Relaxed structures from a DFT study of interstitial Ni at the threading screw (c-type) dislocation in GaN (P63mc)

They can include metastable forms and reference structures, such as a clean host or a free molecule. Learned potentials proposed many of the starting structures, and made any amorphous part.

The defect in the dipole's cell (Ga336N336Ni, charge -2), relaxed in r2SCAN:
673
Lattice="17.5781 -19.2567 2.5678 20.6375 19.2567 -2.5087 0 0 10.3674" pbc="T T T"
N 15.406 13.259 -1.415
N 16.979 10.516 -1.346
N 23.316 10.564 -1.289
N 24.899 13.328 -1.278
N 20.145 10.548 -1.239
N 18.555 13.306 -1.197
N 21.725 13.324 -1.156
N 20.126 16.084 -0.952
N 23.297 16.093 -0.984
Ga 13.753 8.688 -0.926
Ga 26.534 8.712 -0.858
Ga 15.356 11.431 -0.814
Ga 15.347 5.944 -0.659
Ga 16.947 8.693 -0.686
Ga 24.929 11.472 -0.715
Ga 24.931 5.982 -0.648
Ga 20.14 8.714 -0.592
Ga 23.334 8.727 -0.65
Ga 18.538 11.456 -0.623
Ga 21.732 11.471 -0.59
Ga 16.935 14.207 -0.593
Ga 18.546 5.958 -0.505
Ga 21.74 5.972 -0.5
Ga 20.126 14.214 -0.463
Ga 23.321 14.221 -0.501
Ga 16.953 3.21 -0.324
Ga 20.145 3.22 -0.274
Ga 23.329 3.229 -0.333
Ga 18.52 16.965 -0.255
N 4.252 3.239 -0.245
Ga 21.704 16.966 -0.223
N 30.605 1.226 -0.099
Ga 12.195 0.461 0.026
Ga 15.381 0.467 -0.004
Ga 18.564 0.468 0.005
Ga 21.733 0.475 0.007
Ga 24.882 0.476 -0.025
N 7.495 3.225 0.063
N 32.838 3.327 0.055
N 9.261 0.388 0.24
Ga 2.632 2.288 0.239
Ga 23.381 -2.274 0.358
Ga 5.827 2.284 0.36
Ga 34.438 2.299 0.402
Ga 13.823 -2.283 0.491
N 9.052 5.941 0.5
N 31.22 6.008 0.533
Ga 26.58 -2.28 0.57
N 10.619 8.691 0.684
Ga 24.979 -5.033 0.751
N 8.947 -3.145 0.79
N 10.737 3.209 0.809
N 29.424 3.384 0.845
N 29.653 8.759 0.775
N 7.431 -5.925 0.938
Ga 12.242 -5.022 0.924
Ga 10.633 -2.243 0.95
Ga 9.049 2.382 0.876
Ga 7.393 5.028 0.874
Ga 32.899 5.106 0.889
Ga 31.23 2.651 0.958
N 12.22 5.937 0.968
N 28.002 6.056 0.972
N 13.792 8.688 1.029
Ga 28.14 -5.052 1.142
N 31.459 -3.265 1.095
Ga 8.986 7.774 1.143
N 26.465 8.77 1.097
N 15.392 11.431 1.139
Ga 10.649 -7.773 1.166
N 24.892 11.513 1.24
N 5.815 -3.165 1.327
Ni 29.596 -0.004 1.323
N 15.369 5.915 1.297
N 24.862 6.007 1.304
N 16.963 8.682 1.268
N 23.298 8.743 1.304
N 18.552 11.463 1.331
Ga 29.742 -7.809 1.421
Ga 9.062 -4.985 1.38
Ga 29.826 -2.245 1.406
N 13.796 3.134 1.439
N 26.386 3.292 1.37
Ga 10.582 5.02 1.389
Ga 29.638 5.148 1.406
N 18.546 5.933 1.449
N 20.133 8.71 1.362
N 21.72 11.489 1.364
N 16.977 14.222 1.36
Ga 7.48 -7.775 1.522
N 34.542 -3.176 1.496
N 21.715 5.958 1.454
Ga 12.164 7.782 1.528
N 20.137 14.24 1.491
N 23.306 14.259 1.453
N 27.74 0.597 1.621
N 16.963 3.165 1.632
N 23.292 3.201 1.62
Ga 28.093 7.854 1.59
Ga 13.755 10.534 1.629
Ga 31.347 -5.08 1.654
N 7.164 -0.373 1.672
N 20.135 3.183 1.681
Ga 26.514 10.587 1.742
N 18.55 16.998 1.7
N 21.715 17.004 1.732
Ga 5.876 -5.032 1.799
N 4.171 -0.392 1.813
N 32.982 -0.344 1.826
Ga 15.346 7.78 1.834
Ga 15.363 13.258 1.816
Ga 7.397 -2.254 1.901
N 1.04 -0.408 1.856
N 36.11 -0.403 1.91
N 24.851 0.424 1.926
Ga 28.021 2.402 1.907
Ga 13.751 5.025 1.867
Ga 26.491 5.122 1.86
Ga 24.915 7.84 1.876
Ga 16.949 10.525 1.885
Ga 23.326 10.573 1.942
N 12.246 0.289 1.982
N 15.404 0.395 1.952
N 18.567 0.419 1.96
N 21.723 0.428 1.962
Ga 18.544 7.79 1.999
Ga 21.734 7.81 2.012
Ga 20.136 10.549 1.991
Ga 18.537 13.289 2.031
Ga 24.923 13.327 1.951
Ga 32.913 -2.275 2.101
Ga 12.227 2.218 2.057
Ga 16.948 5.04 2.098
Ga 23.328 5.068 2.097
Ga 21.727 13.308 2.073
Ga 4.249 -2.281 2.196
N 2.628 2.352 2.195
Ga 20.142 5.052 2.168
Ga 23.317 16.06 2.244
N 15.406 -16.014 2.324
N 18.617 -16.019 2.259
N 17.009 -2.336 2.281
N 20.195 -2.329 2.255
N 23.386 -2.331 2.317
Ga 8.805 0.343 2.315
Ga 15.378 2.288 2.32
Ga 24.915 2.323 2.27
N 5.808 2.377 2.309
Ga 20.12 16.046 2.276
N 13.834 -2.359 2.442
Ga 18.558 2.299 2.398
Ga 21.738 2.309 2.394
N 34.47 2.377 2.361
N 17.012 -13.279 2.517
N 20.217 -13.284 2.517
N 18.611 -5.07 2.485
N 21.805 -5.072 2.521
N 26.612 -2.328 2.54
N 18.614 -10.545 2.614
N 17.016 -7.804 2.639
N 20.213 -7.809 2.616
N 15.418 -5.076 2.594
Ga 2.607 0.462 2.596
Ga 5.719 0.472 2.593
N 23.426 -13.295 2.693
N 13.822 -13.238 2.679
N 21.817 -10.55 2.684
N 15.418 -10.53 2.701
N 23.411 -7.81 2.743
N 25.002 -5.064 2.707
Ga 16.996 -0.453 2.702
Ga 20.161 -0.447 2.698
Ga 23.32 -0.437 2.71
Ga 26.497 -0.387 2.687
Ga 34.529 0.465 2.677
Ga 37.674 0.458 2.67
Ga 31.447 0.594 2.667
Ga 17.014 -16.968 2.81
N 13.815 -7.805 2.814
Ga 13.841 -0.458 2.759
N 8.965 2.269 2.833
N 31.286 2.537 2.848
N 7.423 5.055 2.828
N 32.875 5.15 2.843
N 25.015 -10.563 2.909
N 12.205 -10.517 2.94
N 12.232 -5.084 2.876
N 10.679 -2.419 2.909
N 26.598 -7.818 3.015
Ga 18.612 -3.201 2.977
Ga 21.795 -3.196 3
Ga 4.205 3.211 2.982
Ga 15.422 -14.215 3.144
Ga 18.61 -14.219 3.069
N 10.611 -7.757 3.123
N 28.19 -5.083 3.101
Ga 15.442 -3.207 3.074
Ga 24.992 -3.168 3.142
Ga 10.716 -0.533 3.115
N 9.031 7.758 3.101
Ga 21.794 -14.223 3.152
Ga 20.204 -11.466 3.245
Ga 17.029 -5.955 3.211
Ga 20.208 -5.953 3.178
Ga 17.02 -11.465 3.251
Ga 18.616 -8.71 3.263
Ga 21.798 -8.709 3.319
Ga 23.391 -5.946 3.292
N 9.01 -4.984 3.341
Ga 7.378 3.177 3.276
Ga 32.954 3.28 3.305
Ga 23.384 -11.472 3.401
Ga 13.841 -11.437 3.414
Ga 15.436 -8.706 3.358
N 29.785 -7.812 3.378
Ga 13.854 -5.968 3.398
Ga 12.302 -3.236 3.376
N 29.9 -2.499 3.372
N 10.628 4.966 3.351
N 29.631 5.114 3.358
Ga 24.973 -8.719 3.525
N 7.431 -7.74 3.48
N 12.206 7.744 3.486
N 28.064 7.827 3.55
Ga 12.24 -8.693 3.595
Ga 26.553 -5.959 3.571
N 31.416 -5.095 3.603
Ga 28.176 -3.22 3.612
N 13.794 10.516 3.585
Ga 10.649 -11.441 3.723
Ga 10.655 -5.926 3.746
Ga 29.715 -0.611 3.725
Ga 8.98 5.921 3.725
N 26.485 10.581 3.698
Ga 28.151 -8.718 3.849
N 5.844 -4.974 3.758
N 13.797 4.981 3.824
N 26.463 5.082 3.82
Ga 31.299 5.974 3.763
N 15.379 7.757 3.79
N 24.892 7.823 3.831
N 16.971 10.526 3.837
N 15.387 13.286 3.767
Ga 9.063 -8.68 3.932
N 7.429 -2.169 3.86
N 27.972 2.316 3.858
Ga 29.649 3.259 3.92
Ga 10.574 8.694 3.911
N 20.142 10.55 3.944
N 23.311 10.572 3.896
N 24.894 13.336 3.907
Ga 29.744 -5.965 3.993
Ga 9.079 -3.162 3.995
N 32.987 -2.261 4.048
N 12.242 2.175 4.002
Ga 10.565 3.135 4.003
N 18.556 7.775 3.952
N 21.726 7.797 3.966
Ga 29.704 8.732 4.004
N 18.553 13.304 3.985
N 21.722 13.327 4.028
N 16.967 5.009 4.053
N 20.14 5.027 4.122
N 23.306 5.046 4.053
Ga 7.476 -5.923 4.167
N 4.255 -2.231 4.152
N 24.875 2.29 4.231
Ga 12.155 5.928 4.196
Ga 28.114 5.994 4.232
N 20.118 16.084 4.232
N 23.292 16.096 4.2
Ga 31.364 -3.276 4.328
N 15.381 2.246 4.274
N 21.724 2.275 4.35
Ga 13.752 8.695 4.257
Ga 26.521 8.74 4.332
N 18.556 2.264 4.353
Ga 15.346 11.448 4.367
N 2.652 0.502 4.548
N 5.851 0.534 4.525
Ga 15.346 5.947 4.524
Ga 24.921 5.998 4.538
Ga 16.943 8.699 4.497
Ga 23.327 8.734 4.536
Ga 24.923 11.482 4.471
Ga 5.894 -3.174 4.553
N 34.529 0.5 4.628
N 37.69 0.497 4.624
Ga 26.507 3.268 4.599
Ga 20.137 8.716 4.593
Ga 18.536 11.456 4.561
Ga 21.728 11.474 4.595
Ga 16.934 14.2 4.59
Ga 34.511 -3.224 4.712
N 13.773 -0.507 4.715
N 16.971 -0.49 4.657
N 20.149 -0.484 4.653
N 23.304 -0.484 4.665
N 26.408 -0.479 4.664
N 31.34 0.454 4.683
Ga 13.743 3.198 4.662
Ga 18.544 5.961 4.679
Ga 21.736 5.977 4.684
Ga 20.122 14.215 4.721
Ga 23.318 14.225 4.683
N 17.024 -16.909 4.767
Ga 28.06 0.496 4.834
Ga 23.331 3.24 4.846
N 18.594 -3.226 4.932
Ga 7.505 -0.405 4.912
N 4.255 3.239 4.939
Ga 16.954 3.212 4.86
Ga 20.146 3.222 4.91
Ga 18.508 16.957 4.93
N 18.613 -14.169 5.024
N 15.39 -3.228 5.03
N 21.796 -3.228 4.957
Ga 32.907 -0.495 5.037
Ga 4.258 -0.45 5.048
Ga 21.698 16.966 4.961
N 15.419 -14.159 5.1
N 21.805 -14.169 5.105
N 20.209 -5.965 5.133
N 25.004 -3.23 5.104
Ga 1.06 -0.46 5.087
Ga 36.092 -0.47 5.143
N 10.463 -0.404 5.095
Ga 24.89 0.511 5.148
N 17.013 -11.431 5.205
N 20.211 -11.437 5.198
N 18.611 -8.699 5.216
N 17.005 -5.96 5.165
N 23.414 -5.972 5.249
Ga 12.196 0.463 5.21
Ga 15.383 0.468 5.18
Ga 18.566 0.47 5.19
Ga 21.738 0.48 5.192
N 7.496 3.225 5.246
N 32.892 3.267 5.231
N 15.41 -8.688 5.311
N 21.813 -8.708 5.273
N 12.165 -3.201 5.34
N 23.41 -11.456 5.355
N 13.818 -11.406 5.369
N 13.796 -5.953 5.355
N 9.261 0.388 5.425
Ga 2.637 2.287 5.423
Ga 15.437 -16.044 5.546
Ga 18.61 -16.046 5.487
N 25.011 -8.73 5.48
N 26.609 -5.977 5.528
Ga 17.007 -2.282 5.51
Ga 20.196 -2.279 5.483
Ga 23.385 -2.266 5.54
Ga 5.829 2.283 5.544
N 12.202 -8.683 5.552
N 28.247 -3.196 5.585
Ga 34.491 2.267 5.592
Ga 17.021 -13.292 5.747
Ga 20.198 -13.294 5.747
N 10.613 -11.431 5.681
N 10.591 -5.924 5.706
Ga 18.613 -5.031 5.716
Ga 13.824 -2.28 5.674
Ga 26.568 -2.246 5.723
N 9.052 5.939 5.684
N 31.247 5.967 5.721
Ga 18.613 -10.539 5.845
N 28.198 -8.74 5.806
Ga 20.207 -7.785 5.846
Ga 15.428 -5.033 5.825
Ga 21.8 -5.029 5.75
Ga 31.322 2.238 5.784
Ga 13.855 -13.263 5.917
Ga 23.378 -13.305 5.92
Ga 15.436 -10.528 5.935
Ga 21.795 -10.543 5.913
N 9.02 -8.682 5.888
Ga 17.024 -7.782 5.871
N 29.795 -5.972 5.949
Ga 24.981 -5.019 5.937
N 29.621 3.207 5.863
N 10.619 8.685 5.867
Ga 13.836 -7.782 6.045
Ga 23.392 -7.788 5.972
N 8.947 -3.14 5.975
N 10.738 3.207 5.993
N 29.664 8.734 5.96
Ga 24.979 -10.56 6.137
N 7.429 -5.916 6.123
Ga 12.244 -5.018 6.108
Ga 10.634 -2.241 6.134
Ga 9.05 2.381 6.06
Ga 7.393 5.027 6.058
Ga 32.894 5.031 6.087
Ga 12.243 -10.528 6.171
Ga 26.566 -7.793 6.24
N 12.222 5.934 6.152
N 28.093 5.956 6.187
N 13.795 8.681 6.212
Ga 28.147 -5.012 6.311
N 31.384 -3.179 6.265
Ga 8.985 7.77 6.326
N 26.494 8.731 6.287
N 15.398 11.418 6.319
Ga 10.651 -7.762 6.351
N 24.903 11.498 6.426
N 5.813 -3.161 6.512
N 15.373 5.912 6.481
N 24.908 5.958 6.492
N 16.968 8.676 6.451
N 20.142 8.703 6.546
N 23.316 8.723 6.49
N 18.558 11.457 6.515
N 21.728 11.481 6.548
N 16.984 14.212 6.546
Ga 29.74 -7.794 6.605
Ga 9.063 -4.98 6.565
N 13.799 3.132 6.623
N 26.508 3.173 6.556
Ga 10.583 5.019 6.573
Ga 29.738 4.967 6.596
N 18.554 5.928 6.633
N 21.733 5.946 6.639
N 23.311 14.254 6.638
Ga 7.477 -7.764 6.708
N 34.534 -3.192 6.67
Ga 29.708 -2.238 6.653
Ga 12.165 7.779 6.712
N 20.14 14.238 6.675
Ga 31.325 -5.036 6.82
N 28.217 0.351 6.827
N 16.971 3.162 6.817
N 23.337 3.181 6.805
Ga 28.125 7.791 6.777
Ga 13.759 10.525 6.813
N 7.163 -0.371 6.857
N 20.153 3.177 6.866
Ga 26.526 10.562 6.926
N 18.549 17 6.885
N 21.716 17.004 6.916
Ga 5.874 -5.028 6.984
N 1.028 -0.408 7.042
N 4.166 -0.39 6.998
N 32.923 -0.428 6.994
Ga 28.171 2.294 7.044
Ga 26.542 5.047 7.039
Ga 15.35 7.776 7.018
Ga 15.375 13.239 7.001
Ga 7.396 -2.252 7.085
N 36.076 -0.412 7.1
N 15.409 0.393 7.136
N 18.582 0.417 7.145
N 21.764 0.422 7.147
N 24.957 0.408 7.109
Ga 13.753 5.023 7.051
Ga 24.936 7.807 7.059
Ga 16.955 10.517 7.068
Ga 23.335 10.56 7.125
Ga 24.928 13.318 7.134
N 12.249 0.287 7.166
Ga 12.23 2.217 7.242
Ga 18.549 7.785 7.183
Ga 21.743 7.801 7.197
Ga 20.142 10.544 7.175
Ga 18.543 13.283 7.217
Ga 32.908 -2.318 7.287
N 29.45 -0.356 7.267
Ga 16.953 5.038 7.282
Ga 23.347 5.053 7.284
Ga 21.731 13.304 7.257
N 18.626 -16.017 7.442
Ga 4.246 -2.279 7.381
N 20.203 -2.329 7.438
N 2.626 2.351 7.379
Ga 20.152 5.047 7.352
Ga 23.319 16.058 7.427
N 15.429 -16.014 7.502
N 17.013 -2.337 7.465
N 23.405 -2.335 7.499
Ga 8.805 0.343 7.5
Ga 15.382 2.286 7.504
Ga 24.96 2.303 7.474
N 34.474 2.341 7.547
N 5.807 2.377 7.493
Ga 20.121 16.047 7.46
N 13.835 -2.36 7.626
Ga 18.568 2.298 7.582
Ga 21.761 2.305 7.58
N 17.015 -13.28 7.701
N 20.218 -13.284 7.701
N 18.612 -5.07 7.669
N 21.807 -5.07 7.705
N 26.639 -2.391 7.696
Ga 31.302 0.428 7.661
N 31.318 2.312 7.738
N 18.613 -10.545 7.798
N 17.014 -7.806 7.824
N 20.212 -7.808 7.8
N 15.418 -5.077 7.778
Ga 2.599 0.462 7.78
Ga 5.716 0.472 7.777
N 13.815 -13.265 7.871
N 23.426 -13.298 7.876
N 21.816 -10.551 7.867
N 15.414 -10.538 7.888
N 23.409 -7.814 7.926
N 25.001 -5.073 7.893
Ga 13.845 -0.459 7.943
Ga 17.005 -0.453 7.886
Ga 26.567 -0.465 7.853
Ga 20.183 -0.447 7.882
Ga 23.371 -0.441 7.894
Ga 34.465 0.438 7.857
Ga 37.651 0.454 7.851
Ga 17.028 -16.971 7.995
N 13.814 -7.81 7.998
N 8.965 2.268 8.017
N 7.422 5.053 8.011
N 32.857 5.065 8.035
N 25.012 -10.57 8.091
N 12.205 -10.53 8.127
N 12.233 -5.087 8.06
N 10.68 -2.421 8.093
N 26.592 -7.837 8.194
Ga 18.617 -3.2 8.161
Ga 21.805 -3.193 8.184
Ga 4.203 3.21 8.166
Ga 15.428 -14.222 8.331
Ga 18.612 -14.22 8.254
Ga 21.794 -14.224 8.336
N 10.612 -7.766 8.308
N 28.185 -5.144 8.262
Ga 15.444 -3.208 8.258
Ga 25.004 -3.178 8.339
Ga 10.716 -0.535 8.298
N 9.03 7.754 8.284
Ga 17.02 -11.467 8.436
Ga 20.203 -11.466 8.429
Ga 18.616 -8.71 8.447
Ga 17.029 -5.957 8.395
Ga 20.209 -5.952 8.362
Ga 32.847 3.159 8.434
Ga 15.434 -8.712 8.543
Ga 21.796 -8.71 8.503
Ga 23.389 -5.95 8.477
N 9.011 -4.988 8.525
Ga 7.376 3.175 8.459
N 10.627 4.964 8.535
Ga 13.835 -11.458 8.6
Ga 23.382 -11.476 8.584
N 29.787 -7.828 8.561
Ga 13.854 -5.972 8.583
Ga 12.302 -3.239 8.56
N 29.898 -2.622 8.569
N 29.661 4.886 8.56
Ga 24.968 -8.728 8.708
N 7.437 -7.752 8.665
N 12.206 7.739 8.67
N 28.081 7.768 8.73
Ga 12.239 -8.704 8.781
Ga 26.545 -5.987 8.756
N 31.428 -5.131 8.769
Ga 28.157 -3.32 8.832
N 13.798 10.507 8.769
Ga 10.654 -11.479 8.912
Ga 10.655 -5.933 8.93
N 5.846 -4.979 8.942
Ga 8.979 5.918 8.908
Ga 31.266 5.894 8.938
N 26.493 10.559 8.88
Ga 28.149 -8.727 9.032
N 7.429 -2.171 9.043
N 27.926 2.198 9.007
N 13.797 4.979 9.008
N 26.465 5.035 8.989
N 15.382 7.753 8.974
N 24.9 7.804 9.011
Ga 9.066 -8.699 9.116
N 18.56 7.771 9.135
N 21.73 7.793 9.15
Ga 10.573 8.688 9.095
Ga 29.751 -5.987 9.177
Ga 9.079 -3.165 9.179
N 32.997 -2.29 9.24
N 12.24 2.174 9.186
Ga 10.564 3.134 9.186
N 16.968 5.007 9.237
N 23.31 5.034 9.237
Ga 29.704 8.705 9.185
Ga 7.478 -5.932 9.35
N 4.256 -2.232 9.336
Ga 29.712 2.897 9.272
N 20.142 5.024 9.305
Ga 29.671 -0.912 9.365
N 24.869 2.26 9.423
Ga 12.155 5.925 9.379
Ga 28.144 5.905 9.385
Ga 31.402 -3.342 9.529
N 15.38 2.244 9.457
N 18.554 2.262 9.536
N 21.721 2.27 9.532
N 31.303 0.166 9.562
Ga 5.894 -3.177 9.736
N 2.648 0.503 9.731
N 5.85 0.534 9.709
N 26.354 -0.578 9.786
N 16.969 -0.492 9.84
N 20.144 -0.488 9.833
N 23.29 -0.497 9.841
N 34.497 0.51 9.811
N 37.679 0.5 9.804
Ga 13.742 3.197 9.846
Ga 26.504 3.245 9.793
Ga 34.521 -3.236 9.907
N 13.772 -0.509 9.899
N 17.019 -16.913 9.951
N 18.592 -3.229 10.115
N 21.791 -3.233 10.14
Ga 7.504 -0.406 10.095
Ga 27.89 0.526 10.104
N 18.609 -14.173 10.208
N 15.388 -3.232 10.214
Ga 4.256 -0.45 10.231
Ga 32.914 -0.513 10.239
N 15.414 -14.176 10.286
N 21.802 -14.171 10.289
N 17.002 -5.965 10.349
N 20.205 -5.968 10.316
N 24.996 -3.244 10.299
Ga 1.053 -0.458 10.268
Ga 36.078 -0.459 10.322
N 10.462 -0.406 10.279
N 17.008 -11.438 10.389
N 20.208 -11.44 10.382
N 18.608 -8.703 10.4
N 23.407 -5.98 10.433
N 23.406 -11.46 10.538
N 15.405 -8.699 10.496
N 21.809 -8.712 10.456
N 13.794 -5.961 10.539
N 12.165 -3.205 10.524
N 13.807 -11.437 10.553
Ga 15.42 -16.061 10.733
Ga 18.604 -16.05 10.671
N 12.197 -8.703 10.737
N 25.004 -8.742 10.664
N 26.597 -6.009 10.713
Ga 17.005 -2.284 10.694
Ga 20.193 -2.281 10.666
N 28.203 -3.289 10.773
Ga 17.013 -13.3 10.93
Ga 20.195 -13.297 10.93
N 10.605 -11.485 10.868
N 10.59 -5.933 10.89
Ga 18.611 -5.034 10.899
Ga 21.797 -5.033 10.934
Ga 18.608 -10.543 11.029
N 28.196 -8.751 10.99
Ga 20.204 -7.788 11.03
Ga 15.425 -5.037 11.008
Ga 13.829 -13.304 11.091
Ga 23.376 -13.308 11.103
Ga 15.424 -10.544 11.116
Ga 21.793 -10.546 11.097
N 9.021 -8.703 11.072
Ga 17.019 -7.788 11.054
N 29.799 -5.993 11.136
Ga 13.83 -7.792 11.228
Ga 23.389 -7.793 11.156
Ga 24.975 -10.567 11.321
Ga 12.231 -10.556 11.351
Ga 26.56 -7.809 11.426
